Relaxed structures from a DFT study of the step Cl* + H* → HCl(g) (with one atom from each of two neighbouring top atoms that aren't dimerised (SiH-Cl and GeH-H); each site atom also has an outer H) on otherwise H-covered Si(001)-2×1

They can include metastable forms, forms that only their symmetry keeps from distorting, and reference structures, such as a clean host or a free molecule. Many lattices were held, and may come from another functional. Learned potentials proposed many of the starting structures, and made any amorphous part.

A slab (1 Ge, 48 H and 111 Si atoms), relaxed in rev-vdW-DF2 with the first 64 atoms held:
160
Lattice="15.3748 0 0 0 15.3748 0 0 0 20" pbc="T T F"
H 1.922 0.789 4.75
H 5.766 0.789 4.75
H 9.609 0.789 4.75
H 13.453 0.789 4.75
H 1.922 3.055 4.75
H 5.766 3.055 4.75
H 9.609 3.055 4.75
H 13.453 3.055 4.75
H 1.922 4.633 4.75
H 5.766 4.633 4.75
H 9.609 4.633 4.75
H 13.453 4.633 4.75
H 1.922 6.899 4.75
H 5.766 6.899 4.75
H 9.609 6.899 4.75
H 13.453 6.899 4.75
H 1.922 8.476 4.75
H 5.766 8.476 4.75
H 9.609 8.476 4.75
H 13.453 8.476 4.75
H 1.922 10.742 4.75
H 5.766 10.742 4.75
H 9.609 10.742 4.75
H 13.453 10.742 4.75
H 1.922 12.32 4.75
H 5.766 12.32 4.75
H 9.609 12.32 4.75
H 13.453 12.32 4.75
H 1.922 14.586 4.75
H 5.766 14.586 4.75
H 9.609 14.586 4.75
H 13.453 14.586 4.75
Si 1.922 1.922 5.718
Si 5.766 1.922 5.718
Si 9.609 1.922 5.718
Si 13.453 1.922 5.718
Si 1.922 5.766 5.718
Si 5.766 5.766 5.718
Si 9.609 5.766 5.718
Si 13.453 5.766 5.718
Si 1.922 9.609 5.718
Si 5.766 9.609 5.718
Si 9.609 9.609 5.718
Si 13.453 9.609 5.718
Si 1.922 13.453 5.718
Si 5.766 13.453 5.718
Si 9.609 13.453 5.718
Si 13.453 13.453 5.718
Si 0 1.922 7.077
Si 3.844 1.922 7.077
Si 7.687 1.922 7.077
Si 11.531 1.922 7.077
Si 0 5.766 7.077
Si 3.844 5.766 7.077
Si 7.687 5.766 7.077
Si 11.531 5.766 7.077
Si 0 9.609 7.077
Si 3.844 9.609 7.077
Si 7.687 9.609 7.077
Si 11.531 9.609 7.077
Si 0 13.453 7.077
Si 3.844 13.453 7.077
Si 7.687 13.453 7.077
Si 11.531 13.453 7.077
Si 3.876 0 8.444
Si 7.654 0 8.443
Si 11.564 0 8.444
Si 15.342 0 8.444
Si 3.876 3.843 8.443
Si 7.654 3.843 8.444
Si 11.563 3.844 8.445
Si 15.342 3.843 8.443
Si 3.877 7.687 8.444
Si 7.657 7.687 8.446
Si 11.564 7.687 8.445
Si 15.342 7.687 8.445
Si 3.876 11.531 8.443
Si 7.654 11.531 8.444
Si 11.563 11.531 8.445
Si 15.342 11.532 8.443
Si 1.922 0 9.727
Si 9.608 0 9.726
Si 1.922 3.844 9.727
Si 9.608 3.844 9.729
Si 1.922 7.687 9.727
Si 9.612 7.687 9.732
Si 1.922 11.531 9.727
Si 9.608 11.53 9.729
Si 5.766 0 9.892
Si 13.454 0 9.892
Si 5.765 3.843 9.891
Si 13.454 3.842 9.891
Si 5.767 7.687 9.893
Si 13.452 7.687 9.894
Si 5.765 11.532 9.891
Si 13.454 11.533 9.891
Si 1.922 1.922 11.052
Si 9.609 1.921 11.051
Si 1.923 5.765 11.051
Si 9.611 5.765 11.057
Si 1.923 9.609 11.051
Si 9.611 9.61 11.057
Si 1.922 13.453 11.052
Si 9.609 13.453 11.051
Si 5.765 1.922 11.301
Si 13.453 1.921 11.301
Si 5.766 5.763 11.3
Si 13.456 5.763 11.301
Si 5.766 9.611 11.3
Si 13.456 9.612 11.301
Si 5.765 13.453 11.301
Si 13.454 13.454 11.301
Si 11.424 1.916 12.549
Si 11.424 13.459 12.549
Si 0.107 1.922 12.552
Si 3.737 1.922 12.551
Si 7.794 1.921 12.551
Si 11.429 5.741 12.551
Si 0.109 5.765 12.552
Si 3.738 5.765 12.551
Si 7.792 5.762 12.554
Si 0.108 9.61 12.552
Si 3.738 9.61 12.551
Si 7.792 9.612 12.554
Si 11.429 9.633 12.551
Si 0.107 13.453 12.552
Si 3.737 13.453 12.552
Si 7.794 13.453 12.551
Si 0.714 0 13.782
Si 3.13 0 13.782
Si 8.4 0 13.782
Si 10.817 0 13.781
Si 0.715 3.843 13.782
Si 3.131 3.844 13.782
Si 8.402 3.841 13.784
Si 10.819 3.83 13.784
Si 0.715 7.687 13.782
Si 3.131 7.687 13.781
Si 8.362 7.687 13.792
Ge 10.823 7.687 13.826
Si 0.714 11.531 13.782
Si 3.131 11.531 13.782
Si 8.402 11.534 13.784
Si 10.819 11.545 13.784
H 0.168 0 15.185
H 3.677 0.001 15.184
H 7.854 -0.001 15.184
H 11.365 0 15.184
H 0.168 3.843 15.185
H 3.677 3.844 15.184
H 7.856 3.838 15.187
H 11.367 3.832 15.186
H 0.169 7.687 15.184
H 3.678 7.688 15.184
H 7.803 7.687 15.189
H 0.168 11.531 15.185
H 3.677 11.532 15.185
H 7.856 11.536 15.187
H 11.367 11.544 15.186
H 11.388 7.688 15.273
